Relaxed surfaces of RbCs2Al2AsSe3 (P21/m)

Miller indices refer to the conventional cell with roughly a = 7.9 Å, b = 11.8 Å, c = 12.8 Å, beta = 90.1°. A slab's termination, or an adsorbate's site, needn't be the most stable one. Unless it was free, the lattice is the bulk crystal's, which may come from another functional.

A (10-1) slab (16 Al, 8 As, 16 Cs, 8 Rb and 24 Se atoms), relaxed in r2SCAN+rVV10:
72
Lattice="11.7488 0 0 0 14.9524 0 0 0 29.1092" pbc="T T F"
Cs 0.778 11.261 8.393
Cs 5.097 11.261 8.393
Rb 2.937 2.386 8.846
As 2.937 14.056 8.934
Cs 6.579 4.329 9.363
Cs 11.045 4.329 9.363
Se 8.812 1.243 9.522
Se 2.937 5.926 9.632
Se 6.569 8.025 9.595
Se 11.054 8.025 9.595
Rb 8.812 10.675 9.97
As 2.937 9.605 10.547
Al 1.493 7.72 10.572
Al 4.381 7.72 10.572
Al 1.489 14.306 10.846
Al 4.386 14.306 10.846
Se 6.559 13.226 11.005
Se 11.065 13.226 11.005
Al 7.388 0.597 11.37
Al 10.235 0.597 11.37
Se 0.684 1.653 11.36
Se 5.19 1.653 11.36
As 8.812 5.365 11.807
Al 7.366 7.247 11.789
Al 10.258 7.247 11.789
Rb 2.937 4.101 12.49
Se 2.937 13.631 12.678
Se 0.701 6.96 12.799
Se 5.173 6.96 12.799
Se 8.812 9.001 12.829
Cs 0.843 10.722 13.186
Cs 5.032 10.722 13.186
As 8.812 0.851 13.305
Rb 8.812 12.41 13.615
Cs 6.638 3.806 14.199
Cs 10.985 3.806 14.199
Cs 0.764 0.274 14.911
Cs 5.111 0.274 14.911
Rb 2.937 6.622 15.494
As 2.937 3.229 15.804
Cs 6.717 8.31 15.923
Cs 10.906 8.31 15.923
Se 2.937 10.031 16.281
Se 6.576 12.073 16.31
Se 11.048 12.073 16.31
Se 8.812 5.402 16.431
Rb 8.812 14.931 16.619
Al 1.491 11.785 17.32
Al 4.383 11.785 17.32
As 2.937 13.667 17.302
Se 6.559 2.427 17.749
Se 11.065 2.427 17.749
Al 1.514 3.483 17.739
Al 4.36 3.483 17.739
Se 0.684 5.806 18.104
Se 5.19 5.806 18.104
Al 7.363 4.726 18.264
Al 10.26 4.726 18.264
Al 7.368 11.312 18.538
Al 10.256 11.312 18.538
As 8.812 9.427 18.562
Rb 2.937 8.358 19.139
Se 0.695 11.007 19.514
Se 5.18 11.007 19.514
Se 8.812 13.106 19.477
Se 2.937 2.837 19.587
Cs 0.704 14.703 19.746
Cs 5.17 14.703 19.746
As 8.812 4.976 20.175
Rb 8.812 1.693 20.263
Cs 6.652 7.771 20.716
Cs 10.971 7.771 20.716

A (101) slab (16 Al, 8 As, 16 Cs, 8 Rb and 24 Se atoms), relaxed in r2SCAN+rVV10:
72
Lattice="11.7488 0 0 0 15.1028 0 0 0 28.7937" pbc="T T F"
Cs 0.847 2.936 8.463
Cs 5.028 2.936 8.463
Rb 2.937 11.901 8.739
Se 2.937 0.059 9.048
Cs 6.54 9.852 9.202
Cs 11.083 9.852 9.202
As 8.812 12.802 9.178
As 2.937 8.431 9.355
Se 6.526 6.111 9.477
Se 11.098 6.111 9.477
Rb 8.812 3.482 9.848
Al 1.489 6.793 10.373
Al 4.385 6.793 10.373
Se 2.937 4.836 10.532
Se 6.59 0.856 10.829
Se 11.033 0.856 10.829
Al 7.384 13.595 10.899
Al 10.239 13.595 10.899
Al 1.486 14.965 11.057
Al 4.389 14.965 11.057
Se 0.704 12.62 11.278
Se 5.17 12.62 11.278
Se 8.812 8.624 11.532
Al 7.364 6.677 11.723
Al 10.259 6.677 11.723
Rb 2.937 10.107 12.362
As 2.937 0.681 12.747
Se 0.664 7.328 12.654
Se 5.21 7.328 12.654
As 8.812 5.068 12.794
Cs 0.774 3.502 13.018
Cs 5.101 3.502 13.018
Se 8.812 13.432 12.96
Rb 8.812 1.695 13.468
Cs 6.711 10.423 13.931
Cs 10.912 10.423 13.931
Cs 0.837 13.942 14.863
Cs 5.038 13.942 14.863
Rb 2.937 7.567 15.325
Cs 6.648 5.76 15.776
Cs 10.975 5.76 15.776
Se 2.937 10.933 15.833
As 2.937 4.194 15.999
As 8.812 8.581 16.047
Se 6.539 1.934 16.14
Se 11.085 1.934 16.14
Rb 8.812 14.257 16.432
Al 1.49 2.585 17.07
Al 4.385 2.585 17.07
Se 2.937 0.638 17.261
Se 6.579 11.745 17.516
Se 11.045 11.745 17.516
Al 7.36 9.399 17.737
Al 10.263 9.399 17.737
Al 1.51 10.77 17.895
Al 4.365 10.77 17.895
Se 0.716 8.406 17.964
Se 5.159 8.406 17.964
Se 8.812 4.426 18.262
Al 7.364 2.469 18.42
Al 10.26 2.469 18.42
Rb 2.937 5.78 18.945
Se 0.651 3.151 19.317
Se 5.223 3.151 19.317
As 8.812 0.831 19.439
As 2.937 11.563 19.615
Cs 0.666 14.513 19.592
Cs 5.209 14.513 19.592
Se 8.812 9.203 19.746
Rb 8.812 12.464 20.055
Cs 6.721 6.326 20.331
Cs 10.902 6.326 20.331

A (11-1) slab (16 Al, 8 As, 16 Cs, 8 Rb and 24 Se atoms), relaxed in r2SCAN+rVV10 with the first 22 atoms held:
72
Lattice="14.148 0 0 -4.3116 14.3173 0 0 0 27.7422" pbc="T T F"
As 9.705 12.986 11.885
Cs 0.913 8.938 12.557
Al -2.708 11.547 12.603
Se 7.57 9.548 12.685
Al -0.434 3.512 12.845
Se -0.471 12.466 12.832
Cs 6.401 13.141 13.089
Cs 6.6 5.963 13.162
Rb 10.427 7.464 13.455
Se 11.86 2.21 13.703
Se -0.643 5.827 13.703
Se 1.616 2.988 14.039
Se 3.261 6.604 14.039
Rb 4.695 1.35 14.287
Cs 8.522 2.851 14.58
Cs 4.409 9.99 14.653
Al 1.407 5.302 14.897
Se -2.867 10.666 14.91
Al -0.631 11.585 15.139
Se 3.24 13.583 15.057
Cs -4.251 14.194 15.185
As 1.105 10.146 15.858
Se 7.734 3.053 8.036
Rb 4.001 13.706 8.025
Se 5.001 0.122 8.472
Cs 8.371 6.778 8.514
Cs 8.449 14.27 8.929
Se 1.401 8.243 9.123
Se 7.827 10.544 9.128
Cs -0.472 11.253 9.113
Al 5.955 2.054 9.229
Al 3.54 8.745 9.753
As 5.364 7.347 10.002
Rb -1.381 6.445 10.173
Al 8.277 3.028 10.416
As -0.598 3.19 10.464
Se 9.79 1.108 10.607
Al 6.232 9.492 10.616
Se 4.152 10.896 10.667
Cs 2.791 5.025 10.822
Cs 2.399 1.01 10.989
Se -2.872 9.604 11.09
Al 9.092 10.782 11.148
Se 9.766 4.714 11.291
Al 11.367 2.802 11.392
As 6.077 2.779 11.458
Rb 2.489 13.644 11.709
Rb 8.321 9.488 16.034
Al 3.755 6.013 16.35
As 9.045 6.036 16.284
Se 5.356 4.101 16.451
Al 1.718 12.35 16.594
Se -0.466 13.528 16.652
Cs -1.425 7.805 16.754
Cs 12.331 3.789 16.921
Se 5.331 7.706 17.135
Se 6.658 12.236 17.075
Al 4.578 13.64 17.127
As 1.572 5.625 17.279
Al 6.844 5.787 17.326
Rb 2.354 2.369 17.569
As 9.757 1.467 17.741
Al 11.581 0.07 17.989
Al 9.167 6.761 18.513
Se 13.72 0.572 18.62
Cs -2.866 11.879 18.629
Se 2.983 12.587 18.614
Cs 2.361 8.862 18.814
Cs 6.75 2.036 19.229
Se 10.121 8.692 19.27
Se 7.387 5.761 19.706
Rb 6.809 9.425 19.717

A (111) slab (16 Al, 8 As, 16 Cs, 8 Rb and 24 Se atoms), relaxed in r2SCAN+rVV10 with the first 22 atoms held:
72
Lattice="14.148 0 0 4.4714 14.4257 0 0 0 27.969" pbc="T T F"
Se 11.94 5.716 12.104
Al 13.794 7.174 12.658
Cs 3.067 9.47 12.682
Se 9.814 9.001 12.793
Se 15.844 5.899 12.932
Cs 8.602 5.38 13.138
Al 11.44 0.67 13.227
Cs 8.88 12.523 13.164
Rb 12.695 11.008 13.593
Se 15.752 12.709 13.863
As 9.705 2.094 13.974
As 5.576 11.636 13.995
Se 13.677 1.022 14.106
Rb 2.586 2.723 14.376
Al 17.989 13.061 14.742
Cs 6.401 1.208 14.805
Cs 6.679 8.351 14.831
Se 13.585 7.832 15.037
Se 5.467 4.73 15.176
Cs 12.214 4.261 15.287
Al 15.635 6.557 15.311
Se 3.341 8.015 15.865
As 5.485 0.785 8.042
Rb 6.043 4.488 8.008
Cs 10.87 11.495 8.827
Se 2.733 3.882 8.872
Al 3.841 1.907 9.237
Cs 10.614 4.261 9.212
Cs 16.418 7.359 9.336
Se 10.02 7.837 9.294
Se 3.775 10.631 9.336
Al 5.734 9.668 10
Se 7.698 10.981 10.034
Al 6.244 0.981 10.306
Rb 15.057 12.1 10.369
Se 7.645 2.971 10.635
Se 11.293 0.92 10.773
Al 8.365 8.753 10.798
As 6.244 7.555 10.884
Cs 5.259 13.531 10.92
As 13.631 8.954 11.051
Cs 14.259 3.172 11.195
Al 11.441 7.973 11.213
Se 12.103 13.827 11.502
Se 4.077 1.327 11.585
Al 9.084 1.399 11.797
Rb 4.709 4.722 11.827
Rb 10.572 9.009 16.142
Al 6.198 12.332 16.172
Se 11.204 12.404 16.384
Se 7.649 14.329 16.467
Al 3.841 5.758 16.756
Cs 15.171 10.559 16.774
As 1.65 4.777 16.918
Cs 10.022 0.199 17.049
As 9.038 6.175 17.085
Al 6.916 4.978 17.171
Se 3.988 12.81 17.196
Se 7.636 10.76 17.334
Rb 14.372 1.631 17.6
Al 9.038 12.75 17.663
Se 7.583 2.75 17.935
Al 9.547 4.063 17.969
Se 11.506 3.1 18.633
Cs 13.011 6.372 18.633
Se 5.262 5.894 18.675
Al 11.44 11.824 18.732
Cs 4.667 9.47 18.757
Cs 4.411 2.235 19.142
Se 12.549 9.849 19.097
As 9.797 12.946 19.927
Rb 9.238 9.243 19.961

A (001) slab (8 Al, 4 As, 8 Cs, 4 Rb and 12 Se atoms), relaxed in r2SCAN+rVV10 with the first 12 atoms held:
36
Lattice="7.8823 0 0 0 11.7488 0 0 0 28.5991" pbc="T T F"
Se 2.766 6.577 12.364
Se 2.766 11.046 12.364
Cs 7.263 0.832 12.853
Cs 7.263 5.042 12.853
As 4.47 2.937 13.254
Rb 0.609 8.812 13.998
Rb 4.564 8.812 14.572
Se 0.459 2.937 15.603
Cs 3.208 0.762 15.782
Cs 3.208 5.112 15.782
Se 6.705 6.541 16.147
Se 6.705 11.082 16.147
Rb 6.833 2.937 8.523
As 3.311 8.812 8.871
Cs 0.628 6.618 9.437
Cs 0.628 11.005 9.437
Se 5.018 0.655 9.865
Se 5.018 5.219 9.865
Al 4.253 7.392 10.517
Al 4.253 10.232 10.517
Se 1.758 2.937 10.57
Se 6.06 8.812 11.504
Al 3.522 1.498 11.625
Al 3.522 4.376 11.625
As 2.234 8.812 17.038
Al 7.192 1.5 17.188
Al 7.192 4.374 17.188
Al 0.454 7.386 17.835
Al 0.454 10.237 17.835
As 5.458 2.937 18.077
Se 0.922 0.613 18.813
Se 0.922 5.262 18.813
Cs 4.547 6.56 19.109
Cs 4.547 11.064 19.109
Se 7.185 8.812 19.411
Rb 2.725 2.937 20.125

A (111) slab (16 Al, 8 As, 16 Cs, 8 Rb and 24 Se atoms), relaxed in r2SCAN+rVV10 with the first 32 atoms held:
72
Lattice="14.148 0 0 4.4714 14.4257 0 0 0 30.5958" pbc="T T F"
Al 11.405 7.914 12.551
Se 3.958 1.469 12.731
Se 12.041 13.859 12.968
Al 9.051 1.41 13.118
Rb 4.775 4.739 13.062
Se 11.94 5.716 13.418
Al 13.794 7.174 13.972
Cs 3.067 9.47 13.995
Se 9.814 9.001 14.107
Se 15.844 5.899 14.245
Al 11.44 0.67 14.54
Cs 8.602 5.38 14.451
Cs 8.88 12.523 14.478
Rb 12.695 11.008 14.906
Se 15.752 12.709 15.176
As 9.705 2.094 15.287
As 5.576 11.636 15.309
Se 13.677 1.022 15.42
Rb 2.586 2.723 15.69
Cs 6.401 1.208 16.118
Cs 6.679 8.351 16.145
Al 17.989 13.061 16.056
Se 13.585 7.832 16.351
Se 5.467 4.73 16.489
Cs 12.214 4.261 16.601
Al 15.635 6.557 16.624
Se 3.341 8.015 17.178
Rb 10.506 8.991 17.533
Al 6.23 12.321 17.477
Se 7.712 14.297 17.628
Se 11.323 12.262 17.865
Al 3.876 5.817 18.045
Cs 6.518 12.648 8.395
As 5.477 0.251 9.401
Se 1.415 1.454 9.633
Rb 7.091 5.837 9.832
Al 3.545 1.11 10.365
Cs 11.178 11.252 10.42
Cs 10.862 4.034 10.53
Se 3.961 10.829 10.468
Se 9.875 7.657 10.668
Se 7.817 11 11.288
Al 5.764 9.806 11.382
Al 6.172 0.912 11.587
Rb 15.135 11.999 11.672
Se 7.624 2.917 11.799
Se 11.248 0.857 12.1
Al 8.348 8.785 12.185
As 13.554 8.936 12.338
As 6.175 7.758 12.449
Cs 5.08 13.649 12.39
Cs 14.356 3.179 12.464
As 9.107 5.973 18.147
Cs 15.073 10.552 18.132
Cs 10.201 0.082 18.206
As 1.727 4.794 18.258
Al 6.933 4.946 18.41
Se 4.033 12.874 18.496
Se 7.658 10.814 18.797
Rb 14.294 1.732 18.924
Al 9.109 12.819 19.009
Al 9.517 3.925 19.214
Se 7.464 2.731 19.308
Se 5.406 6.074 19.928
Se 11.32 2.902 20.128
Cs 4.419 9.697 20.066
Cs 4.103 2.479 20.176
Al 11.737 12.621 20.231
Rb 8.19 7.894 20.764
Se 13.866 12.277 20.963
As 9.804 13.48 21.195
Cs 8.764 1.083 22.201

A (11-1) slab (16 Al, 8 As, 16 Cs, 8 Rb and 24 Se atoms), relaxed in r2SCAN+rVV10 with the first 36 atoms held:
72
Lattice="14.148 0 0 -4.3116 14.3173 0 0 0 30.7068" pbc="T T F"
Cs 2.987 4.875 12.479
Se -2.905 9.647 12.479
Al 9.051 10.827 12.653
As 6.016 2.65 12.913
Al 11.325 2.793 12.896
Se 9.734 4.691 12.925
Rb 2.586 13.68 13.093
As 9.705 12.986 13.367
Cs 0.913 8.938 14.039
Al -2.708 11.547 14.085
Se 7.57 9.548 14.168
Al -0.434 3.512 14.328
Se -0.471 12.466 14.314
Cs 6.6 5.963 14.645
Cs 6.401 13.141 14.572
Rb 10.427 7.464 14.937
Se 11.86 2.21 15.185
Se -0.643 5.827 15.185
Se 1.616 2.988 15.522
Se 3.261 6.604 15.522
Rb 4.695 1.35 15.769
Cs 8.522 2.851 16.062
Cs 4.409 9.99 16.135
Al 1.407 5.302 16.379
Se -2.867 10.666 16.393
Se 3.24 13.583 16.539
Al -0.631 11.585 16.621
Cs -4.251 14.194 16.668
As 1.105 10.146 17.34
Rb 8.223 9.452 17.614
Se 5.387 4.123 17.782
Al 3.796 6.022 17.811
As 9.105 6.165 17.794
Al 1.759 12.305 18.054
Cs 12.135 3.939 18.228
Se -0.433 13.485 18.228
Cs 3.904 5.965 8.386
Se 3.683 2.712 9.499
Se 7.693 3.599 9.601
Rb 4.995 12.649 9.93
Cs 13.047 0.137 10.38
Cs 8.92 7.153 10.373
Se 1.607 7.915 10.53
Al 5.656 2.934 10.592
Se 7.669 10.715 10.654
As 5.594 7.289 11.305
Al 3.633 8.525 11.322
Rb -1.268 6.505 11.732
Se 9.773 1.134 11.939
Al 8.215 3.062 11.901
As -0.644 3.228 11.959
Al 6.243 9.441 12.142
Cs 2.427 0.979 12.416
Se 4.066 10.624 12.44
Cs -1.454 7.836 18.291
Se 6.744 12.508 18.267
Al 4.567 13.691 18.564
As 1.617 5.586 18.748
Al 6.906 5.753 18.806
Se 5.348 7.681 18.768
Rb 2.241 2.309 18.974
Al 11.489 0.289 19.385
As 9.528 1.525 19.401
Al 9.465 5.881 20.115
Se 3.141 12.416 20.053
Se 13.514 0.9 20.177
Cs 6.201 1.662 20.334
Cs 2.075 8.677 20.327
Rb 5.815 10.482 20.777
Se 7.428 5.216 21.106
Se 11.438 6.102 21.208
Cs 11.218 2.849 22.321

A (10-1) slab (24 Al, 12 As, 24 Cs, 12 Rb and 36 Se atoms), relaxed in r2SCAN+rVV10 with the first 42 atoms held:
108
Lattice="11.7488 0 0 0 14.9524 0 0 0 35.8536" pbc="T T F"
Rb 8.812 12.353 13.634
Cs 6.636 3.807 14.175
Cs 10.987 3.807 14.175
Cs 0.762 0.273 14.934
Cs 5.112 0.273 14.934
Rb 2.937 6.679 15.475
As 2.937 3.277 15.683
Cs 6.707 8.295 15.934
Cs 10.917 8.295 15.934
Se 2.937 10.075 16.299
Se 6.577 12.072 16.325
Se 11.046 12.072 16.325
Se 8.812 5.383 16.435
Rb 8.812 14.892 16.72
Al 1.498 11.837 17.325
Al 4.376 11.837 17.325
As 2.937 13.716 17.322
Al 1.499 3.488 17.604
Al 4.375 3.488 17.604
Se 6.541 2.395 17.738
Se 11.082 2.395 17.738
Se 0.667 5.765 18.116
Se 5.208 5.765 18.116
Al 7.373 4.671 18.249
Al 10.25 4.671 18.249
As 8.812 9.396 18.531
Al 7.373 11.275 18.529
Al 10.25 11.275 18.529
Rb 2.937 8.22 19.133
Se 2.937 2.776 19.419
Se 0.703 11.04 19.528
Se 5.172 11.04 19.528
Se 8.812 13.037 19.555
Cs 0.832 14.817 19.92
Cs 5.042 14.817 19.92
As 8.812 4.882 20.171
Rb 8.812 1.48 20.379
Cs 6.636 7.886 20.919
Cs 10.987 7.886 20.919
Cs 0.762 4.353 21.679
Cs 5.112 4.353 21.679
Rb 2.937 10.759 22.219
Cs 0.777 11.267 8.4
Cs 5.098 11.267 8.4
Rb 2.937 2.371 8.855
As 2.937 14.051 8.952
Cs 6.585 4.314 9.368
Cs 11.038 4.314 9.368
Se 8.812 1.229 9.555
Se 2.937 5.939 9.592
Se 6.575 8.024 9.589
Se 11.048 8.024 9.589
Rb 8.812 10.677 9.976
As 2.937 9.607 10.546
Al 1.492 7.723 10.556
Al 4.382 7.723 10.556
Al 1.489 14.302 10.864
Al 4.385 14.302 10.864
Se 6.554 13.213 11.023
Se 11.07 13.213 11.023
Al 7.39 0.577 11.401
Al 10.234 0.577 11.401
Se 0.68 1.645 11.375
Se 5.194 1.645 11.375
As 8.812 5.363 11.806
Al 7.364 7.245 11.784
Al 10.259 7.245 11.784
Rb 2.937 4.125 12.427
Se 2.937 13.627 12.696
Se 0.706 6.957 12.785
Se 5.168 6.957 12.785
Se 8.812 8.989 12.834
Cs 0.85 10.715 13.2
Cs 5.025 10.715 13.2
As 8.812 0.816 13.343
As 2.937 7.343 22.511
Cs 6.724 12.397 22.654
Cs 10.899 12.397 22.654
Se 2.937 14.123 23.019
Se 6.581 1.203 23.068
Se 11.043 1.203 23.068
Se 8.812 9.485 23.158
Rb 8.812 4.034 23.427
As 2.937 2.797 24.047
Al 1.49 0.914 24.07
Al 4.385 0.914 24.07
Se 6.555 6.515 24.478
Se 11.068 6.515 24.478
Al 1.515 7.583 24.452
Al 4.359 7.583 24.452
Se 0.679 9.899 24.831
Se 5.195 9.899 24.831
Al 7.363 8.81 24.99
Al 10.26 8.81 24.99
Al 7.367 0.436 25.298
Al 10.257 0.436 25.298
As 8.812 13.505 25.308
Rb 2.937 12.435 25.878
Se 0.701 0.135 26.265
Se 5.173 0.135 26.265
Se 8.812 2.22 26.261
Se 2.937 6.93 26.299
Cs 0.711 3.846 26.486
Cs 5.164 3.846 26.486
As 8.812 9.061 26.901
Rb 8.812 5.789 26.998
Cs 6.651 11.844 27.454
Cs 10.972 11.844 27.454

A (101) slab (24 Al, 12 As, 24 Cs, 12 Rb and 36 Se atoms), relaxed in r2SCAN+rVV10 with the first 42 atoms held:
108
Lattice="11.7488 0 0 0 15.1028 0 0 0 35.471" pbc="T T F"
Rb 8.812 1.752 13.495
Cs 6.707 10.401 13.926
Cs 10.917 10.401 13.926
Cs 0.832 13.963 14.867
Cs 5.042 13.963 14.867
Rb 2.937 7.51 15.299
Se 2.937 10.876 15.68
Cs 6.636 5.765 15.804
Cs 10.987 5.765 15.804
As 2.937 4.18 16.01
Se 6.541 1.948 16.146
Se 11.082 1.948 16.146
As 8.812 8.577 16.078
Rb 8.812 14.281 16.517
Al 1.499 2.558 17.062
Al 4.375 2.558 17.062
Se 2.937 0.618 17.242
Se 6.577 11.751 17.476
Se 11.046 11.751 17.476
Al 1.498 10.752 17.716
Al 4.376 10.752 17.716
Al 7.373 9.424 17.755
Al 10.25 9.424 17.755
Se 0.703 8.425 17.995
Se 5.172 8.425 17.995
Se 8.812 4.456 18.229
Al 7.373 2.515 18.409
Al 10.25 2.515 18.409
Rb 2.937 5.896 18.954
Se 0.667 3.126 19.325
Se 5.208 3.126 19.325
As 2.937 11.599 19.392
As 8.812 0.893 19.461
Cs 0.762 14.411 19.667
Cs 5.112 14.411 19.667
Se 8.812 9.3 19.791
Rb 8.812 12.666 20.172
Cs 6.707 6.213 20.604
Cs 10.917 6.213 20.604
Cs 0.832 9.775 21.545
Cs 5.042 9.775 21.545
Rb 2.937 3.321 21.976
Cs 0.838 2.93 8.463
Cs 5.036 2.93 8.463
Rb 2.937 11.911 8.743
Se 2.937 0.069 9.059
Cs 6.542 9.862 9.204
Cs 11.081 9.862 9.204
As 8.812 12.813 9.205
As 2.937 8.416 9.32
Se 6.532 6.113 9.474
Se 11.091 6.113 9.474
Rb 8.812 3.484 9.862
Al 1.489 6.789 10.358
Al 4.385 6.789 10.358
Se 2.937 4.831 10.525
Se 6.59 0.867 10.852
Se 11.033 0.867 10.852
Al 7.387 13.608 10.927
Al 10.237 13.608 10.927
Al 1.486 14.976 11.068
Al 4.388 14.976 11.068
Se 0.704 12.63 11.291
Se 5.171 12.63 11.291
Se 8.812 8.631 11.534
Al 7.363 6.683 11.722
Al 10.26 6.683 11.722
Rb 2.937 10.097 12.303
Se 0.67 7.329 12.642
Se 5.204 7.329 12.642
As 2.937 0.693 12.757
As 8.812 5.087 12.805
Cs 0.774 3.513 13.024
Cs 5.1 3.513 13.024
Se 8.812 13.456 12.992
Cs 6.649 1.561 22.447
Cs 10.975 1.561 22.447
Se 2.937 6.72 22.479
As 8.812 4.38 22.714
As 2.937 15.089 22.666
Se 6.545 12.848 22.829
Se 11.079 12.848 22.829
Rb 8.812 10.079 23.168
Al 1.488 13.493 23.749
Al 4.386 13.493 23.749
Se 2.937 11.546 23.937
Se 6.578 7.546 24.18
Se 11.045 7.546 24.18
Al 7.36 5.2 24.403
Al 10.263 5.2 24.403
Al 1.512 6.568 24.544
Al 4.362 6.568 24.544
Se 0.716 4.206 24.619
Se 5.159 4.206 24.619
Se 8.812 0.242 24.946
Al 7.364 13.387 25.113
Al 10.259 13.387 25.113
Rb 2.937 1.589 25.609
Se 0.658 14.063 25.997
Se 5.216 14.063 25.997
As 8.812 11.76 26.151
As 2.937 7.363 26.266
Cs 0.668 10.314 26.267
Cs 5.206 10.314 26.267
Se 8.812 5.004 26.412
Rb 8.812 8.265 26.728
Cs 6.712 2.143 27.008
Cs 10.911 2.143 27.008
